Relaxed point defects in Ti2WB5 (Cmcm)

Each is one defect in a periodic cell, named by the atoms that it adds and removes. Nearby atoms may have rearranged, and its site needn't be the most stable one. Unless it was free, the lattice is the bulk crystal's, which may come from another functional.

One interstitial H atom (B40HTi16W8), relaxed in r2SCAN with the lattice free:
65
Lattice="6.4078 -0.0001 -0.0003 -14.4177 14.7269 -3.0468 25.6312 -29.4535 12.1895" pbc="T T T"
B -9.61 12.528 -2.292
B -6.413 12.527 -2.293
Ti -3.206 3.961 -0.767
Ti -0.001 3.962 -0.768
B -4.808 5.756 -0.767
B -1.604 5.756 -0.767
W -8.011 8.232 -0.767
W -4.808 8.233 -0.767
B 1.576 -0.449 0.739
Ti 3.205 1.328 0.729
B 4.81 -0.441 0.755
Ti 0.002 1.314 0.753
B -1.601 3.06 0.756
B 1.599 3.062 0.754
B -4.809 4.811 0.756
B -1.604 4.809 0.757
B 4.805 -4.811 2.28
B 8.007 -4.811 2.28
B 4.81 -3.064 2.28
B 8.005 -3.064 2.28
Ti 3.205 -1.352 2.281
Ti 6.41 -1.322 2.28
B -1.558 0.433 2.281
B 1.572 0.433 2.281
H 3 0.435 2.28
W 8.006 -8.234 3.805
W 11.213 -8.234 3.805
B 4.804 -5.757 3.804
B 8.007 -5.758 3.805
Ti 3.202 -3.961 3.805
Ti 6.406 -3.962 3.806
B 1.597 -2.2 3.808
B 4.807 -2.198 3.805
B 12.82 -12.532 5.328
B 15.995 -12.515 5.327
Ti 11.211 -10.771 5.328
Ti 14.414 -10.771 5.328
B 9.609 -8.971 5.327
B 12.814 -8.972 5.328
W 6.405 -6.495 5.329
W 9.61 -6.495 5.328
B 15.993 -15.176 6.869
B 19.228 -15.168 6.853
Ti 11.214 -13.398 6.879
Ti 14.421 -13.413 6.855
B 9.609 -11.664 6.854
B 12.816 -11.667 6.853
B 9.608 -9.917 6.852
B 12.813 -9.918 6.852
B 19.222 -19.537 8.375
B 22.425 -19.538 8.375
B 16.017 -17.789 8.376
B 19.221 -17.789 8.374
Ti 14.413 -16.042 8.377
Ti 17.617 -16.042 8.374
B 12.815 -14.292 8.373
B 16.019 -14.292 8.378
W 22.425 -22.96 9.898
W 25.628 -22.961 9.898
B 19.221 -20.484 9.899
B 22.425 -20.484 9.898
Ti 17.619 -18.69 9.898
Ti 20.824 -18.687 9.898
B 24.031 -27.258 11.423
B 27.234 -27.258 11.422
